Relaxed structures from a DFT study of these cases:
- Nb (Im-3m)
- pseudomorphic Nb on Ag(111)

They can include metastable forms and reference structures, such as a clean host or a free molecule. Learned potentials proposed many of the starting structures, and made any amorphous part.

Whole layers (Ag8Nb, net moment 0.4 μB), relaxed in r2SCAN+rVV10 with the first 2 atoms held:
9
Lattice="2.8829 0 0 1.4414 2.4966 0 0 0 38.5" pbc="T T F"
Ag 1.441 0.832 2
Ag 2.883 1.664 4.354
Ag 0 0 6.706
Ag 1.442 0.832 9.065
Ag 2.883 1.665 11.419
Ag 0 0 13.777
Ag 1.442 0.832 16.138
Ag 2.883 1.665 18.507
Nb 0 0 20.954

Whole layers (Ag8Nb, net moment 0.4 μB), relaxed in r2SCAN+rVV10 with the first 2 atoms held:
9
Lattice="2.8829 0 0 1.4414 2.4966 0 0 0 38.5" pbc="T T F"
Ag 1.441 0.832 2
Ag 2.883 1.664 4.354
Ag 2.883 0.001 6.706
Ag 1.441 0.834 9.065
Ag 2.883 1.667 11.42
Ag 2.883 0.003 13.778
Ag 1.441 0.836 16.138
Ag 2.882 1.668 18.514
Nb 1.441 0.836 20.965

Whole layers (Ag8Nb), relaxed in PBEsol with the first 2 atoms held:
9
Lattice="2.8668 0 0 1.4334 2.4827 0 0 0 38.2848" pbc="T T F"
Ag 1.433 0.828 1.989
Ag 2.867 1.655 4.33
Ag 0 0 6.667
Ag 1.433 0.827 9.013
Ag 2.866 1.655 11.355
Ag 4.299 2.482 13.699
Ag 1.432 0.827 16.044
Ag 2.865 1.654 18.401
Nb 4.298 2.481 20.815

Whole layers (Ag8Nb), relaxed in rev-vdW-DF2 with the first 2 atoms held:
9
Lattice="2.9051 0 0 1.4526 2.5159 0 0 0 38.7976" pbc="T T F"
Ag 1.453 0.839 2.015
Ag 2.905 1.677 4.388
Ag 0 0 6.757
Ag 1.453 0.839 9.134
Ag 2.905 1.677 11.507
Ag 0 0 13.882
Ag 1.453 0.839 16.26
Ag 2.905 1.677 18.648
Nb 0 0 21.079

Whole layers (Ag8Nb, net moment 0.4 μB), relaxed in RPBE with the first 2 atoms held:
9
Lattice="2.9775 0 0 1.4888 2.5786 0 0 0 39.7643" pbc="T T F"
Ag 1.489 0.86 2.066
Ag 2.978 1.719 4.497
Ag 0 0 6.922
Ag 1.489 0.859 9.356
Ag 2.977 1.719 11.787
Ag 0 0 14.223
Ag 1.488 0.859 16.664
Ag 2.977 1.719 19.115
Nb 2.977 0 21.568

Whole layers (Ag8Nb2), relaxed in PBEsol with the first 2 atoms held:
10
Lattice="2.8668 0 0 1.4334 2.4827 0 0 0 38.2848" pbc="T T F"
Ag 1.433 0.828 1.989
Ag 2.867 1.655 4.33
Ag 2.864 0.001 6.666
Ag 1.429 0.829 9.009
Ag 2.86 1.658 11.351
Ag 2.859 0.003 13.694
Ag 1.427 0.83 16.037
Ag 2.87 1.652 18.393
Nb 2.846 0.011 20.822
Nb 3.547 1.261 23.179

Whole layers (Ag8Nb2), relaxed in rev-vdW-DF2 with the first 2 atoms held:
10
Lattice="2.9051 0 0 1.4526 2.5159 0 0 0 38.7976" pbc="T T F"
Ag 1.453 0.839 2.015
Ag 2.905 1.677 4.388
Ag 2.904 0.002 6.756
Ag 1.451 0.841 9.131
Ag 2.903 1.681 11.503
Ag 2.903 0.005 13.88
Ag 1.452 0.844 16.255
Ag 2.914 1.677 18.641
Nb 2.889 0.015 21.089
Nb 3.603 1.28 23.431

Whole layers (Ag8Nb2), relaxed in RPBE with the first 2 atoms held:
10
Lattice="2.9775 0 0 1.4888 2.5786 0 0 0 39.7643" pbc="T T F"
Ag 1.489 0.86 2.066
Ag 2.978 1.719 4.497
Ag 0 0 6.921
Ag 1.49 0.859 9.352
Ag 2.98 1.717 11.783
Ag 1.493 2.575 14.22
Ag 1.496 0.855 16.658
Ag 2.995 1.708 19.105
Nb 2.966 0.006 21.588
Nb 3.705 1.298 23.877

Whole layers (Ag8Nb2), relaxed in r2SCAN+rVV10 with the first 2 atoms held:
10
Lattice="2.8829 0 0 1.4414 2.4966 0 0 0 38.5" pbc="T T F"
Ag 1.441 0.832 2
Ag 2.883 1.664 4.354
Ag 2.883 0.001 6.706
Ag 1.442 0.833 9.063
Ag 2.884 1.666 11.418
Ag 0.002 0.002 13.776
Ag 1.445 0.833 16.134
Ag 2.897 1.659 18.5
Nb 2.865 0.013 20.956
Nb 3.573 1.268 23.33

Whole layers (Ag8Nb3), relaxed in r2SCAN+rVV10 with the first 2 atoms held:
11
Lattice="2.8829 0 0 1.4414 2.4966 0 0 0 38.5" pbc="T T F"
Ag 1.441 0.832 2
Ag 2.883 1.664 4.354
Ag 0.001 0.001 6.706
Ag 1.445 0.834 9.062
Ag 2.888 1.666 11.417
Ag 0.006 0.002 13.776
Ag 1.448 0.836 16.135
Ag 2.897 1.665 18.503
Nb 2.833 0.038 20.956
Nb 3.54 1.293 23.4
Nb 2.816 0.047 25.775

Whole layers (Ag8Nb3), relaxed in PBEsol with the first 2 atoms held:
11
Lattice="2.8668 0 0 1.4334 2.4827 0 0 0 38.2848" pbc="T T F"
Ag 1.433 0.828 1.989
Ag 2.867 1.655 4.33
Ag 4.299 2.482 6.666
Ag 1.432 0.827 9.01
Ag 2.865 1.653 11.352
Ag 4.298 2.481 13.696
Ag 1.429 0.826 16.041
Ag 2.866 1.65 18.398
Nb 2.805 0.03 20.826
Nb 3.506 1.28 23.248
Nb 2.784 0.041 25.597

Whole layers (Ag8Nb3), relaxed in rev-vdW-DF2 with the first 2 atoms held:
11
Lattice="2.9051 0 0 1.4526 2.5159 0 0 0 38.7976" pbc="T T F"
Ag 1.453 0.839 2.015
Ag 2.905 1.677 4.388
Ag 1.454 2.516 6.757
Ag 1.456 0.838 9.132
Ag 2.911 1.676 11.505
Ag 1.46 2.515 13.882
Ag 1.46 0.838 16.26
Ag 2.917 1.674 18.648
Nb 2.857 0.031 21.094
Nb 3.569 1.296 23.51
Nb 2.84 0.042 25.852

Whole layers (Ag8Nb3), relaxed in RPBE with the first 2 atoms held:
11
Lattice="2.9775 0 0 1.4888 2.5786 0 0 0 39.7643" pbc="T T F"
Ag 1.489 0.86 2.066
Ag 2.978 1.719 4.497
Ag 1.491 2.578 6.923
Ag 1.494 0.858 9.355
Ag 2.985 1.717 11.786
Ag 1.499 2.576 14.226
Ag 1.5 0.857 16.667
Ag 2.993 1.715 19.117
Nb 2.938 0.029 21.597
Nb 3.673 1.324 23.992
Nb 2.927 0.036 26.301

Whole layers (Ag8Nb), relaxed in r2SCAN+rVV10 with the first 2 atoms held:
9
Lattice="2.8829 0 0 1.4414 2.4966 0 0 0 38.5" pbc="T T F"
Ag 1.441 0.832 2
Ag 2.883 1.664 4.354
Ag 0 0 6.707
Ag 1.442 0.833 9.066
Ag 2.884 1.665 11.421
Ag 0.002 0.001 13.789
Ag 1.444 0.834 16.155
Nb 2.886 1.666 18.602
Ag 0.003 0.002 21.024

Whole layers (Ag8Nb), relaxed in r2SCAN+rVV10 with the first 2 atoms held:
9
Lattice="2.8829 0 0 1.4414 2.4966 0 0 0 38.5" pbc="T T F"
Ag 1.441 0.832 2
Ag 2.883 1.664 4.354
Ag 2.883 0.002 6.708
Ag 1.441 0.836 9.068
Ag 2.883 1.67 11.424
Ag 2.882 0.007 13.793
Ag 1.441 0.841 16.162
Nb 2.882 1.675 18.598
Ag 1.441 0.843 21.008

Whole layers (Ag8Nb), relaxed in PBEsol with the first 2 atoms held:
9
Lattice="2.8668 0 0 1.4334 2.4827 0 0 0 38.2848" pbc="T T F"
Ag 1.433 0.828 1.989
Ag 2.867 1.655 4.33
Ag 2.867 0.002 6.667
Ag 1.433 0.832 9.012
Ag 2.866 1.661 11.352
Ag 2.866 0.008 13.705
Ag 1.433 0.838 16.061
Nb 2.866 1.667 18.468
Ag 1.433 0.839 20.851

Whole layers (Ag8Nb), relaxed in rev-vdW-DF2 with the first 2 atoms held:
9
Lattice="2.9051 0 0 1.4526 2.5159 0 0 0 38.7976" pbc="T T F"
Ag 1.453 0.839 2.015
Ag 2.905 1.677 4.388
Ag 2.905 0.002 6.756
Ag 1.452 0.842 9.131
Ag 2.905 1.682 11.502
Ag 2.905 0.006 13.888
Ag 1.452 0.846 16.274
Nb 2.905 1.686 18.697
Ag 1.452 0.847 21.099

Whole layers (Ag8Nb), relaxed in RPBE with the first 2 atoms held:
9
Lattice="2.9775 0 0 1.4888 2.5786 0 0 0 39.7643" pbc="T T F"
Ag 1.489 0.86 2.066
Ag 2.978 1.719 4.497
Ag 0 0 6.923
Ag 1.489 0.859 9.357
Ag 2.977 1.719 11.787
Ag 0 0 14.24
Ag 1.489 0.859 16.692
Nb 2.977 1.719 19.143
Ag 1.489 0.86 21.562
